Relaxed structures from a DFT study of an adlayer of atomic Pt on Pt(111)

They can include metastable forms and reference structures, such as a clean host or a free molecule. Learned potentials proposed many of the starting structures, and made any amorphous part.

A slab (Pt85), relaxed in rev-vdW-DF2 with the first 38 atoms held:
85
Lattice="12.1874 0 0 -6.0937 10.5546 0 0 0 22.5" pbc="T T F"
Pt 0 0 6
Pt 4.811 0.555 6
Pt 9.622 1.111 6
Pt 2.245 1.667 6
Pt 7.056 2.222 6
Pt -0.321 2.777 6
Pt 4.49 3.333 6
Pt 9.301 3.889 6
Pt 1.924 4.444 6
Pt 6.735 5 6
Pt -0.641 5.555 6
Pt 4.169 6.111 6
Pt -3.207 6.666 6
Pt 1.604 7.222 6
Pt 6.414 7.777 6
Pt -0.962 8.333 6
Pt 3.849 8.888 6
Pt -3.528 9.444 6
Pt 1.283 9.999 6
Pt 3.207 0.37 8.283
Pt 8.018 0.926 8.283
Pt 0.641 1.481 8.283
Pt 5.452 2.037 8.283
Pt 10.263 2.592 8.283
Pt 2.886 3.148 8.283
Pt 7.697 3.703 8.283
Pt 0.321 4.259 8.283
Pt 5.132 4.814 8.283
Pt -2.245 5.37 8.283
Pt 2.566 5.925 8.283
Pt 7.377 6.481 8.283
Pt 0 7.036 8.283
Pt 4.811 7.592 8.283
Pt -2.566 8.147 8.283
Pt 2.245 8.703 8.283
Pt -5.132 9.258 8.283
Pt -0.321 9.814 8.283
Pt 4.49 10.369 8.283
Pt 6.428 0.736 10.526
Pt 6.084 3.503 10.549
Pt 3.524 4.6 10.55
Pt 8.346 5.153 10.549
Pt 0.995 5.745 10.538
Pt 5.787 6.29 10.528
Pt -1.576 6.864 10.534
Pt -4.15 7.984 10.53
Pt 5.451 9.104 10.546
Pt 1.612 0.19 10.571
Pt 11.258 1.296 10.605
Pt 3.85 1.857 10.565
Pt 8.679 2.401 10.561
Pt 1.273 2.963 10.573
Pt -1.278 4.05 10.557
Pt 3.21 7.426 10.551
Pt 0.648 8.531 10.561
Pt -1.921 9.64 10.559
Pt 2.911 10.186 10.56
Pt -0.631 5.558 12.691
Pt 4.137 6.111 12.698
Pt -3.214 6.626 12.695
Pt 6.418 7.75 12.688
Pt 1.972 4.356 12.844
Pt 6.782 4.852 12.824
Pt 1.618 7.372 12.832
Pt 4.864 0.599 12.865
Pt 9.633 1.104 12.891
Pt 2.249 1.673 12.876
Pt 7.069 2.173 12.856
Pt 4.496 3.226 12.947
Pt 9.303 3.755 12.938
Pt -0.92 8.491 12.877
Pt 3.848 8.998 12.932
Pt -3.471 9.58 12.889
Pt 1.326 10.084 12.876
Pt 0.001 0.051 12.973
Pt -0.336 2.711 12.975
Pt 0.267 4.409 14.926
Pt 5.048 4.905 14.897
Pt 2.533 6.019 14.949
Pt -0.079 7.022 14.947
Pt 4.826 7.532 14.939
Pt -2.656 8.002 14.925
Pt -5.168 9.01 14.91
Pt -2.259 5.345 14.954
Pt 7.398 6.301 15.005

A slab (Pt85), relaxed in rev-vdW-DF2 with the first 38 atoms held:
85
Lattice="12.1874 0 0 -6.0937 10.5546 0 0 0 22.5" pbc="T T F"
Pt 0 0 6
Pt 4.811 0.555 6
Pt 9.622 1.111 6
Pt 2.245 1.667 6
Pt 7.056 2.222 6
Pt -0.321 2.777 6
Pt 4.49 3.333 6
Pt 9.301 3.889 6
Pt 1.924 4.444 6
Pt 6.735 5 6
Pt -0.641 5.555 6
Pt 4.169 6.111 6
Pt -3.207 6.666 6
Pt 1.604 7.222 6
Pt 6.414 7.777 6
Pt -0.962 8.333 6
Pt 3.849 8.888 6
Pt -3.528 9.444 6
Pt 1.283 9.999 6
Pt 3.207 0.37 8.283
Pt 8.018 0.926 8.283
Pt 0.641 1.481 8.283
Pt 5.452 2.037 8.283
Pt 10.263 2.592 8.283
Pt 2.886 3.148 8.283
Pt 7.697 3.703 8.283
Pt 0.321 4.259 8.283
Pt 5.132 4.814 8.283
Pt -2.245 5.37 8.283
Pt 2.566 5.925 8.283
Pt 7.377 6.481 8.283
Pt 0 7.036 8.283
Pt 4.811 7.592 8.283
Pt -2.566 8.147 8.283
Pt 2.245 8.703 8.283
Pt -5.132 9.258 8.283
Pt -0.321 9.814 8.283
Pt 4.49 10.369 8.283
Pt 6.432 0.717 10.523
Pt 3.833 1.84 10.527
Pt 8.688 2.384 10.544
Pt 6.124 3.518 10.546
Pt -1.267 4.053 10.53
Pt 3.513 4.652 10.534
Pt 5.763 6.292 10.546
Pt -4.173 7.916 10.535
Pt -1.919 9.579 10.532
Pt 1.574 0.189 10.556
Pt 11.212 1.275 10.592
Pt 1.281 2.962 10.562
Pt 8.366 5.179 10.559
Pt 0.971 5.722 10.565
Pt -1.587 6.824 10.578
Pt 3.224 7.399 10.581
Pt 0.659 8.49 10.565
Pt 5.456 9.08 10.556
Pt 2.892 10.173 10.56
Pt 4.795 0.546 12.686
Pt 4.504 3.364 12.685
Pt -3.537 9.434 12.68
Pt 2.108 1.68 12.846
Pt 7.111 2.264 12.776
Pt 6.849 4.997 12.8
Pt 6.307 7.824 12.778
Pt 1.329 9.862 12.826
Pt -0.356 2.78 12.883
Pt 9.374 3.85 12.854
Pt 1.9 4.474 12.942
Pt -0.591 5.459 12.889
Pt 4.14 6.146 12.928
Pt -3.095 6.579 12.91
Pt 1.646 7.146 12.896
Pt -0.851 8.169 12.893
Pt 3.834 8.896 12.888
Pt 12.068 0.068 12.972
Pt 9.626 1.107 12.969
Pt 7.796 0.89 14.91
Pt 3.08 3.14 14.921
Pt 5.323 4.75 14.932
Pt 7.221 6.644 14.917
Pt -2.579 8.318 14.948
Pt -5.011 9.337 14.92
Pt -0.447 9.911 14.933
Pt 3.135 0.462 15.021
Pt 5.451 2.061 14.994

A slab (Pt88), relaxed in rev-vdW-DF2 with the first 38 atoms held:
88
Lattice="12.1874 0 0 -6.0937 10.5546 0 0 0 22.5" pbc="T T F"
Pt 0 0 6
Pt 4.811 0.555 6
Pt 9.622 1.111 6
Pt 2.245 1.667 6
Pt 7.056 2.222 6
Pt -0.321 2.777 6
Pt 4.49 3.333 6
Pt 9.301 3.889 6
Pt 1.924 4.444 6
Pt 6.735 5 6
Pt -0.641 5.555 6
Pt 4.169 6.111 6
Pt -3.207 6.666 6
Pt 1.604 7.222 6
Pt 6.414 7.777 6
Pt -0.962 8.333 6
Pt 3.849 8.888 6
Pt -3.528 9.444 6
Pt 1.283 9.999 6
Pt 3.207 0.37 8.283
Pt 8.018 0.926 8.283
Pt 0.641 1.481 8.283
Pt 5.452 2.037 8.283
Pt 10.263 2.592 8.283
Pt 2.886 3.148 8.283
Pt 7.697 3.703 8.283
Pt 0.321 4.259 8.283
Pt 5.132 4.814 8.283
Pt -2.245 5.37 8.283
Pt 2.566 5.925 8.283
Pt 7.377 6.481 8.283
Pt 0 7.036 8.283
Pt 4.811 7.592 8.283
Pt -2.566 8.147 8.283
Pt 2.245 8.703 8.283
Pt -5.132 9.258 8.283
Pt -0.321 9.814 8.283
Pt 4.49 10.369 8.283
Pt 1.618 0.162 10.525
Pt 6.426 0.76 10.526
Pt 3.852 1.847 10.524
Pt 3.509 4.623 10.526
Pt 3.184 7.411 10.538
Pt 5.463 9.043 10.536
Pt 2.908 10.205 10.539
Pt 11.232 1.314 10.559
Pt 8.675 2.412 10.574
Pt 1.26 2.978 10.551
Pt 6.127 3.529 10.553
Pt -1.276 4.075 10.57
Pt 8.342 5.177 10.57
Pt 0.952 5.75 10.573
Pt 5.792 6.276 10.562
Pt -1.603 6.853 10.57
Pt -4.167 7.944 10.573
Pt 0.625 8.517 10.562
Pt -1.924 9.594 10.553
Pt 0 0.008 12.715
Pt 4.814 0.528 12.726
Pt 2.229 1.672 12.72
Pt 4.514 3.335 12.721
Pt 4.184 6.101 12.715
Pt 3.855 8.887 12.74
Pt 1.282 9.998 12.723
Pt 9.683 1.244 12.883
Pt 7.135 2.302 12.876
Pt 9.345 3.945 12.913
Pt 1.822 4.465 12.865
Pt -0.697 5.564 12.909
Pt -3.17 6.608 12.907
Pt 1.473 7.212 12.876
Pt 6.501 7.658 12.876
Pt -3.487 9.333 12.872
Pt -0.357 2.88 12.984
Pt 6.852 4.981 12.993
Pt -1.018 8.249 12.988
Pt 3.235 0.354 14.985
Pt 8.024 0.798 14.981
Pt 0.73 1.438 14.979
Pt 5.454 2.069 14.987
Pt 2.857 3.137 14.981
Pt 5.054 4.764 14.976
Pt 2.674 5.992 14.972
Pt 4.84 7.59 15.004
Pt 2.234 8.683 15.007
Pt -5.24 9.32 14.971
Pt -0.323 9.913 14.987
Pt 4.483 10.392 15.006

A slab (Pt88), relaxed in rev-vdW-DF2 with the first 38 atoms held:
88
Lattice="12.1874 0 0 -6.0937 10.5546 0 0 0 22.5" pbc="T T F"
Pt 0 0 6
Pt 4.811 0.555 6
Pt 9.622 1.111 6
Pt 2.245 1.667 6
Pt 7.056 2.222 6
Pt -0.321 2.777 6
Pt 4.49 3.333 6
Pt 9.301 3.889 6
Pt 1.924 4.444 6
Pt 6.735 5 6
Pt -0.641 5.555 6
Pt 4.169 6.111 6
Pt -3.207 6.666 6
Pt 1.604 7.222 6
Pt 6.414 7.777 6
Pt -0.962 8.333 6
Pt 3.849 8.888 6
Pt -3.528 9.444 6
Pt 1.283 9.999 6
Pt 3.207 0.37 8.283
Pt 8.018 0.926 8.283
Pt 0.641 1.481 8.283
Pt 5.452 2.037 8.283
Pt 10.263 2.592 8.283
Pt 2.886 3.148 8.283
Pt 7.697 3.703 8.283
Pt 0.321 4.259 8.283
Pt 5.132 4.814 8.283
Pt -2.245 5.37 8.283
Pt 2.566 5.925 8.283
Pt 7.377 6.481 8.283
Pt 0 7.036 8.283
Pt 4.811 7.592 8.283
Pt -2.566 8.147 8.283
Pt 2.245 8.703 8.283
Pt -5.132 9.258 8.283
Pt -0.321 9.814 8.283
Pt 4.49 10.369 8.283
Pt 6.395 0.751 10.544
Pt 6.075 3.51 10.55
Pt 8.348 5.161 10.53
Pt 0.986 5.71 10.524
Pt 5.798 6.32 10.532
Pt -1.6 6.838 10.52
Pt 3.232 7.423 10.526
Pt 0.652 8.524 10.52
Pt -1.944 9.659 10.535
Pt 2.923 10.197 10.548
Pt 1.614 0.188 10.578
Pt 11.229 1.29 10.615
Pt 3.85 1.86 10.611
Pt 8.658 2.385 10.566
Pt 1.277 2.94 10.565
Pt -1.289 4.017 10.551
Pt 3.534 4.608 10.556
Pt -4.174 7.995 10.557
Pt 5.472 9.085 10.58
Pt 6.737 4.997 12.723
Pt -0.638 5.527 12.705
Pt 4.176 6.096 12.716
Pt -3.223 6.672 12.722
Pt 1.623 7.204 12.726
Pt -0.981 8.354 12.704
Pt 1.307 10.019 12.721
Pt 6.956 2.214 12.803
Pt 0.051 0.045 12.93
Pt 2.226 1.652 12.923
Pt 9.356 3.781 12.854
Pt 1.981 4.336 12.857
Pt 6.459 7.891 12.915
Pt 3.921 8.999 12.866
Pt 4.74 0.572 12.953
Pt 9.697 1.119 12.972
Pt -0.296 2.707 12.992
Pt 4.448 3.254 12.993
Pt -3.553 9.543 12.983
Pt 0.308 4.424 14.95
Pt 7.847 0.945 14.951
Pt 7.672 3.669 14.967
Pt 5.197 4.891 14.98
Pt -2.236 5.355 14.998
Pt 2.562 5.941 15.015
Pt 7.448 6.44 15
Pt 0.012 7.033 15.046
Pt 4.703 7.517 14.969
Pt -2.505 8.072 14.951
Pt 2.243 8.729 14.993
Pt -0.284 9.693 14.958

A slab (Pt88), relaxed in rev-vdW-DF2 with the first 38 atoms held:
88
Lattice="12.1874 0 0 -6.0937 10.5546 0 0 0 22.5" pbc="T T F"
Pt 0 0 6
Pt 4.811 0.555 6
Pt 9.622 1.111 6
Pt 2.245 1.667 6
Pt 7.056 2.222 6
Pt -0.321 2.777 6
Pt 4.49 3.333 6
Pt 9.301 3.889 6
Pt 1.924 4.444 6
Pt 6.735 5 6
Pt -0.641 5.555 6
Pt 4.169 6.111 6
Pt -3.207 6.666 6
Pt 1.604 7.222 6
Pt 6.414 7.777 6
Pt -0.962 8.333 6
Pt 3.849 8.888 6
Pt -3.528 9.444 6
Pt 1.283 9.999 6
Pt 3.207 0.37 8.283
Pt 8.018 0.926 8.283
Pt 0.641 1.481 8.283
Pt 5.452 2.037 8.283
Pt 10.263 2.592 8.283
Pt 2.886 3.148 8.283
Pt 7.697 3.703 8.283
Pt 0.321 4.259 8.283
Pt 5.132 4.814 8.283
Pt -2.245 5.37 8.283
Pt 2.566 5.925 8.283
Pt 7.377 6.481 8.283
Pt 0 7.036 8.283
Pt 4.811 7.592 8.283
Pt -2.566 8.147 8.283
Pt 2.245 8.703 8.283
Pt -5.132 9.258 8.283
Pt -0.321 9.814 8.283
Pt 4.49 10.369 8.283
Pt 6.082 3.479 10.537
Pt -1.283 4.02 10.541
Pt 8.356 5.159 10.522
Pt 0.99 5.728 10.53
Pt 5.785 6.302 10.525
Pt -1.579 6.852 10.527
Pt 3.227 7.429 10.524
Pt -4.151 7.99 10.525
Pt 0.663 8.559 10.527
Pt 5.45 9.122 10.544
Pt -1.919 9.678 10.546
Pt 1.616 0.195 10.572
Pt 6.432 0.751 10.611
Pt 11.256 1.296 10.602
Pt 3.871 1.85 10.615
Pt 8.656 2.395 10.576
Pt 1.289 2.949 10.566
Pt 3.528 4.593 10.551
Pt 2.895 10.205 10.572
Pt 6.732 4.976 12.695
Pt -0.636 5.507 12.705
Pt 4.149 6.101 12.716
Pt -3.221 6.658 12.719
Pt 1.6 7.206 12.715
Pt 6.403 7.805 12.719
Pt -0.955 8.346 12.708
Pt 9.674 1.133 12.902
Pt 2.262 1.66 12.907
Pt 9.362 3.786 12.869
Pt 1.994 4.327 12.867
Pt 3.889 9.008 12.859
Pt -3.476 9.557 12.868
Pt 1.355 10.125 12.921
Pt 0.028 0.068 12.983
Pt 4.832 0.608 13.005
Pt 7.053 2.212 12.97
Pt -0.291 2.709 12.978
Pt 4.501 3.252 12.975
Pt 7.646 3.893 14.958
Pt 0.296 4.397 14.953
Pt 5.15 4.915 14.962
Pt -2.255 5.377 15.005
Pt 2.621 5.868 15.016
Pt 7.386 6.505 15.044
Pt -0.072 6.981 15.047
Pt 4.744 7.599 14.993
Pt -2.595 8.114 14.998
Pt 2.177 8.544 14.964
Pt -5.152 9.098 14.961
Pt -0.327 9.595 14.962

A slab (Pt88), relaxed in rev-vdW-DF2 with the first 38 atoms held:
88
Lattice="12.1874 0 0 -6.0937 10.5546 0 0 0 22.5" pbc="T T F"
Pt 0 0 6
Pt 4.811 0.555 6
Pt 9.622 1.111 6
Pt 2.245 1.667 6
Pt 7.056 2.222 6
Pt -0.321 2.777 6
Pt 4.49 3.333 6
Pt 9.301 3.889 6
Pt 1.924 4.444 6
Pt 6.735 5 6
Pt -0.641 5.555 6
Pt 4.169 6.111 6
Pt -3.207 6.666 6
Pt 1.604 7.222 6
Pt 6.414 7.777 6
Pt -0.962 8.333 6
Pt 3.849 8.888 6
Pt -3.528 9.444 6
Pt 1.283 9.999 6
Pt 3.207 0.37 8.283
Pt 8.018 0.926 8.283
Pt 0.641 1.481 8.283
Pt 5.452 2.037 8.283
Pt 10.263 2.592 8.283
Pt 2.886 3.148 8.283
Pt 7.697 3.703 8.283
Pt 0.321 4.259 8.283
Pt 5.132 4.814 8.283
Pt -2.245 5.37 8.283
Pt 2.566 5.925 8.283
Pt 7.377 6.481 8.283
Pt 0 7.036 8.283
Pt 4.811 7.592 8.283
Pt -2.566 8.147 8.283
Pt 2.245 8.703 8.283
Pt -5.132 9.258 8.283
Pt -0.321 9.814 8.283
Pt 4.49 10.369 8.283
Pt 1.586 0.171 10.525
Pt 3.852 1.804 10.529
Pt 6.113 3.469 10.522
Pt 3.497 4.611 10.531
Pt 8.376 5.143 10.522
Pt 5.76 6.281 10.525
Pt -1.56 6.828 10.546
Pt 3.168 7.429 10.535
Pt -4.155 7.946 10.518
Pt 5.42 9.098 10.537
Pt 6.439 0.709 10.57
Pt 11.224 1.312 10.567
Pt 8.671 2.387 10.575
Pt 1.258 2.979 10.558
Pt -1.272 4.054 10.615
Pt 0.947 5.734 10.605
Pt 0.636 8.485 10.614
Pt -1.877 9.601 10.557
Pt 2.884 10.172 10.573
Pt 2.265 1.657 12.705
Pt 4.496 3.324 12.701
Pt 6.74 4.981 12.705
Pt 4.13 6.116 12.7
Pt -3.2 6.658 12.696
Pt 6.393 7.807 12.712
Pt -3.508 9.463 12.725
Pt 12.076 0.008 12.845
Pt 4.927 0.446 12.871
Pt 9.623 1.062 12.904
Pt 7.148 2.084 12.892
Pt 9.345 3.771 12.912
Pt 1.802 4.429 12.888
Pt 3.785 8.918 12.95
Pt 1.321 9.931 12.92
Pt -0.373 2.788 12.996
Pt -0.638 5.551 12.996
Pt 1.585 7.242 12.992
Pt -0.876 8.273 12.992
Pt 0.832 1.425 14.929
Pt 3.295 0.344 15.004
Pt 5.433 2.162 14.95
Pt 2.909 3.107 15.009
Pt 7.572 3.82 14.981
Pt -2.474 5.494 14.953
Pt 2.72 5.852 14.963
Pt 4.847 7.537 14.964
Pt -2.68 8.192 14.957
Pt -5.189 9.264 14.99
Pt 5.127 4.835 15.083
Pt 7.304 6.561 15.065

A slab (Pt91), relaxed in rev-vdW-DF2 with the first 38 atoms held:
91
Lattice="12.1874 0 0 -6.0937 10.5546 0 0 0 22.5" pbc="T T F"
Pt 0 0 6
Pt 4.811 0.555 6
Pt 9.622 1.111 6
Pt 2.245 1.667 6
Pt 7.056 2.222 6
Pt -0.321 2.777 6
Pt 4.49 3.333 6
Pt 9.301 3.889 6
Pt 1.924 4.444 6
Pt 6.735 5 6
Pt -0.641 5.555 6
Pt 4.169 6.111 6
Pt -3.207 6.666 6
Pt 1.604 7.222 6
Pt 6.414 7.777 6
Pt -0.962 8.333 6
Pt 3.849 8.888 6
Pt -3.528 9.444 6
Pt 1.283 9.999 6
Pt 3.207 0.37 8.283
Pt 8.018 0.926 8.283
Pt 0.641 1.481 8.283
Pt 5.452 2.037 8.283
Pt 10.263 2.592 8.283
Pt 2.886 3.148 8.283
Pt 7.697 3.703 8.283
Pt 0.321 4.259 8.283
Pt 5.132 4.814 8.283
Pt -2.245 5.37 8.283
Pt 2.566 5.925 8.283
Pt 7.377 6.481 8.283
Pt 0 7.036 8.283
Pt 4.811 7.592 8.283
Pt -2.566 8.147 8.283
Pt 2.245 8.703 8.283
Pt -5.132 9.258 8.283
Pt -0.321 9.814 8.283
Pt 4.49 10.369 8.283
Pt 1.597 0.174 10.528
Pt 6.435 0.775 10.531
Pt 3.858 1.855 10.53
Pt 1.255 2.956 10.525
Pt 3.529 4.622 10.531
Pt 0.93 5.742 10.529
Pt 3.215 7.401 10.532
Pt 0.642 8.531 10.533
Pt 5.475 9.054 10.534
Pt -1.923 9.622 10.528
Pt 2.918 10.208 10.53
Pt 11.21 1.32 10.573
Pt 8.672 2.421 10.592
Pt 6.14 3.532 10.558
Pt -1.299 4.084 10.586
Pt 8.337 5.189 10.628
Pt 5.806 6.279 10.557
Pt -1.632 6.827 10.559
Pt -4.168 7.927 10.565
Pt 2.242 1.672 12.745
Pt 1.928 4.439 12.733
Pt 4.204 6.102 12.75
Pt 3.867 8.895 12.745
Pt 1.307 10.015 12.733
Pt 12.172 0.011 12.762
Pt 4.845 0.541 12.76
Pt 4.54 3.324 12.754
Pt 1.608 7.208 12.752
Pt -0.964 8.304 12.76
Pt -3.535 9.423 12.753
Pt 9.634 1.207 12.929
Pt 7.118 2.311 12.919
Pt -0.404 2.817 12.895
Pt -0.728 5.549 12.905
Pt 6.481 7.698 12.884
Pt 9.29 3.927 12.953
Pt 6.812 5 13.017
Pt -3.222 6.606 13.032
Pt 7.955 0.791 15.016
Pt 0.663 1.498 15.022
Pt 5.424 2.03 15.036
Pt 0.493 4.273 15.007
Pt 5.015 4.807 14.998
Pt 0.049 7.058 15.029
Pt 4.821 7.565 15.025
Pt -2.496 8.263 15.002
Pt -5.104 9.308 15.021
Pt 4.521 10.308 15.03
Pt 3.215 0.377 15.073
Pt 2.919 3.093 15.068
Pt 2.576 5.987 15.072
Pt 2.273 8.696 15.082
Pt -0.311 9.806 15.092

A slab (Pt91), relaxed in rev-vdW-DF2 with the first 38 atoms held:
91
Lattice="12.1874 0 0 -6.0937 10.5546 0 0 0 22.5" pbc="T T F"
Pt 0 0 6
Pt 4.811 0.555 6
Pt 9.622 1.111 6
Pt 2.245 1.667 6
Pt 7.056 2.222 6
Pt -0.321 2.777 6
Pt 4.49 3.333 6
Pt 9.301 3.889 6
Pt 1.924 4.444 6
Pt 6.735 5 6
Pt -0.641 5.555 6
Pt 4.169 6.111 6
Pt -3.207 6.666 6
Pt 1.604 7.222 6
Pt 6.414 7.777 6
Pt -0.962 8.333 6
Pt 3.849 8.888 6
Pt -3.528 9.444 6
Pt 1.283 9.999 6
Pt 3.207 0.37 8.283
Pt 8.018 0.926 8.283
Pt 0.641 1.481 8.283
Pt 5.452 2.037 8.283
Pt 10.263 2.592 8.283
Pt 2.886 3.148 8.283
Pt 7.697 3.703 8.283
Pt 0.321 4.259 8.283
Pt 5.132 4.814 8.283
Pt -2.245 5.37 8.283
Pt 2.566 5.925 8.283
Pt 7.377 6.481 8.283
Pt 0 7.036 8.283
Pt 4.811 7.592 8.283
Pt -2.566 8.147 8.283
Pt 2.245 8.703 8.283
Pt -5.132 9.258 8.283
Pt -0.321 9.814 8.283
Pt 4.49 10.369 8.283
Pt 1.617 0.172 10.526
Pt 11.227 1.299 10.523
Pt 1.284 2.956 10.523
Pt 3.551 4.593 10.529
Pt 0.934 5.73 10.531
Pt 3.217 7.373 10.53
Pt 0.633 8.526 10.527
Pt 5.474 9.034 10.526
Pt -1.918 9.645 10.528
Pt 2.896 10.19 10.524
Pt 6.427 0.778 10.558
Pt 3.894 1.856 10.563
Pt 8.652 2.45 10.552
Pt 6.129 3.522 10.622
Pt -1.322 4.101 10.564
Pt 5.816 6.258 10.565
Pt -1.637 6.843 10.563
Pt -4.166 7.92 10.568
Pt 8.336 5.183 10.682
Pt 9.633 1.134 12.735
Pt 2.283 1.671 12.748
Pt -0.327 2.806 12.743
Pt 1.921 4.452 12.745
Pt 4.176 6.083 12.737
Pt 1.578 7.213 12.744
Pt 3.868 8.875 12.742
Pt -3.522 9.422 12.748
Pt 1.299 10.016 12.749
Pt -6.08 10.536 12.748
Pt -0.977 8.34 12.75
Pt 4.885 0.612 12.883
Pt 4.592 3.284 12.91
Pt -0.764 5.559 12.874
Pt 6.463 7.676 12.879
Pt 7.102 2.276 13.004
Pt 9.254 3.918 13.042
Pt 6.785 4.977 13.083
Pt -3.243 6.617 13.055
Pt 3.199 0.428 15.024
Pt 8.158 0.807 15.002
Pt 0.694 1.506 15.045
Pt 10.361 2.453 15.002
Pt 2.843 3.17 15.017
Pt 0.272 4.263 15.019
Pt 4.915 4.927 15.013
Pt -0.023 7.053 15.028
Pt 4.786 7.612 15.031
Pt -2.485 8.322 15.01
Pt -5.098 9.271 15.022
Pt -0.225 9.829 15.035
Pt 2.457 5.965 15.063
Pt 2.258 8.677 15.071
Pt 4.568 10.296 15.07

A slab (Pt95), relaxed in rev-vdW-DF2 with the first 38 atoms held:
95
Lattice="12.1874 0 0 -6.0937 10.5546 0 0 0 22.5" pbc="T T F"
Pt 0 0 6
Pt 4.811 0.555 6
Pt 9.622 1.111 6
Pt 2.245 1.667 6
Pt 7.056 2.222 6
Pt -0.321 2.777 6
Pt 4.49 3.333 6
Pt 9.301 3.889 6
Pt 1.924 4.444 6
Pt 6.735 5 6
Pt -0.641 5.555 6
Pt 4.169 6.111 6
Pt -3.207 6.666 6
Pt 1.604 7.222 6
Pt 6.414 7.777 6
Pt -0.962 8.333 6
Pt 3.849 8.888 6
Pt -3.528 9.444 6
Pt 1.283 9.999 6
Pt 3.207 0.37 8.283
Pt 8.018 0.926 8.283
Pt 0.641 1.481 8.283
Pt 5.452 2.037 8.283
Pt 10.263 2.592 8.283
Pt 2.886 3.148 8.283
Pt 7.697 3.703 8.283
Pt 0.321 4.259 8.283
Pt 5.132 4.814 8.283
Pt -2.245 5.37 8.283
Pt 2.566 5.925 8.283
Pt 7.377 6.481 8.283
Pt 0 7.036 8.283
Pt 4.811 7.592 8.283
Pt -2.566 8.147 8.283
Pt 2.245 8.703 8.283
Pt -5.132 9.258 8.283
Pt -0.321 9.814 8.283
Pt 4.49 10.369 8.283
Pt 1.605 0.186 10.543
Pt 6.416 0.741 10.543
Pt 11.227 1.297 10.544
Pt 3.85 1.852 10.543
Pt 8.662 2.408 10.543
Pt 1.284 2.964 10.543
Pt 6.095 3.519 10.544
Pt -1.281 4.074 10.544
Pt 3.53 4.63 10.544
Pt 8.34 5.185 10.544
Pt 0.964 5.741 10.544
Pt 5.774 6.296 10.544
Pt -1.602 6.852 10.544
Pt 3.209 7.407 10.544
Pt -4.168 7.963 10.543
Pt 0.643 8.518 10.544
Pt 5.454 9.074 10.544
Pt -1.923 9.63 10.543
Pt 2.888 10.185 10.544
Pt 0.005 0.006 12.805
Pt 4.816 0.562 12.804
Pt 9.627 1.117 12.805
Pt 2.25 1.673 12.804
Pt 7.061 2.228 12.805
Pt -0.315 2.784 12.805
Pt 4.495 3.34 12.805
Pt 9.306 3.895 12.805
Pt 1.929 4.451 12.805
Pt 6.74 5.005 12.805
Pt -0.637 5.562 12.805
Pt 4.174 6.117 12.805
Pt -3.203 6.672 12.805
Pt 1.608 7.229 12.805
Pt 6.419 7.783 12.805
Pt -0.958 8.339 12.805
Pt 3.854 8.894 12.805
Pt -3.523 9.45 12.805
Pt 1.288 10.006 12.805
Pt 3.219 0.399 15.106
Pt 8.031 0.954 15.107
Pt 0.654 1.509 15.107
Pt 5.464 2.065 15.106
Pt 10.275 2.62 15.107
Pt 2.899 3.176 15.107
Pt 7.71 3.731 15.107
Pt 0.332 4.287 15.107
Pt 5.143 4.842 15.107
Pt -2.233 5.398 15.107
Pt 2.577 5.954 15.107
Pt 7.389 6.509 15.107
Pt 0.012 7.065 15.107
Pt 4.823 7.62 15.108
Pt -2.554 8.175 15.107
Pt 2.258 8.731 15.107
Pt -5.12 9.286 15.107
Pt -0.309 9.843 15.106
Pt 4.502 10.397 15.107

A slab (Pt95), relaxed in rev-vdW-DF2 with the first 38 atoms held:
95
Lattice="12.1874 0 0 -6.0937 10.5546 0 0 0 22.5" pbc="T T F"
Pt 0 0 6
Pt 4.811 0.555 6
Pt 9.622 1.111 6
Pt 2.245 1.667 6
Pt 7.056 2.222 6
Pt -0.321 2.777 6
Pt 4.49 3.333 6
Pt 9.301 3.889 6
Pt 1.924 4.444 6
Pt 6.735 5 6
Pt -0.641 5.555 6
Pt 4.169 6.111 6
Pt -3.207 6.666 6
Pt 1.604 7.222 6
Pt 6.414 7.777 6
Pt -0.962 8.333 6
Pt 3.849 8.888 6
Pt -3.528 9.444 6
Pt 1.283 9.999 6
Pt 3.207 0.37 8.283
Pt 8.018 0.926 8.283
Pt 0.641 1.481 8.283
Pt 5.452 2.037 8.283
Pt 10.263 2.592 8.283
Pt 2.886 3.148 8.283
Pt 7.697 3.703 8.283
Pt 0.321 4.259 8.283
Pt 5.132 4.814 8.283
Pt -2.245 5.37 8.283
Pt 2.566 5.925 8.283
Pt 7.377 6.481 8.283
Pt 0 7.036 8.283
Pt 4.811 7.592 8.283
Pt -2.566 8.147 8.283
Pt 2.245 8.703 8.283
Pt -5.132 9.258 8.283
Pt -0.321 9.814 8.283
Pt 4.49 10.369 8.283
Pt 1.608 0.195 10.522
Pt 6.425 0.763 10.539
Pt 11.236 1.293 10.529
Pt 8.661 2.418 10.543
Pt 1.278 2.968 10.541
Pt -1.3 4.089 10.535
Pt 0.975 5.723 10.528
Pt -1.619 6.851 10.549
Pt 3.232 7.368 10.53
Pt -4.17 7.961 10.542
Pt -1.917 9.647 10.538
Pt 2.899 10.171 10.528
Pt 3.885 1.887 10.564
Pt 6.086 3.569 10.604
Pt 3.549 4.61 10.588
Pt 8.291 5.191 10.577
Pt 5.802 6.256 10.594
Pt 0.644 8.526 10.55
Pt 5.459 9.041 10.557
Pt 4.808 0.597 12.815
Pt 9.611 1.109 12.792
Pt 2.244 1.667 12.758
Pt 7.088 2.295 12.753
Pt -0.317 2.775 12.812
Pt 9.264 3.922 12.769
Pt 1.972 4.428 12.833
Pt -0.622 5.537 12.795
Pt 4.247 6.029 12.814
Pt -3.226 6.663 12.806
Pt 1.594 7.241 12.751
Pt 6.417 7.705 12.818
Pt -0.951 8.356 12.821
Pt 3.849 8.853 12.804
Pt -3.53 9.445 12.781
Pt 1.29 10.006 12.825
Pt 6.064 10.525 12.796
Pt 4.577 3.381 13.032
Pt 6.773 4.705 14.269
Pt 2.506 6.13 15.039
Pt 0.725 1.151 15.145
Pt 3.351 1.706 15.148
Pt 5.928 2.206 15.127
Pt 8.549 2.677 15.133
Pt -2.775 5.185 15.143
Pt 5.104 6.65 15.194
Pt 7.686 7.171 15.192
Pt 0.728 8.193 15.179
Pt 5.938 9.187 15.222
Pt 10.286 0.648 15.309
Pt -1.03 3.175 15.338
Pt 1.597 3.658 15.313
Pt -1.895 7.705 15.263
Pt -1.003 10.223 15.313
Pt 7.693 0.17 15.368
Pt -0.139 5.673 15.36
Pt 3.332 8.664 15.372
Pt -3.625 9.711 15.375
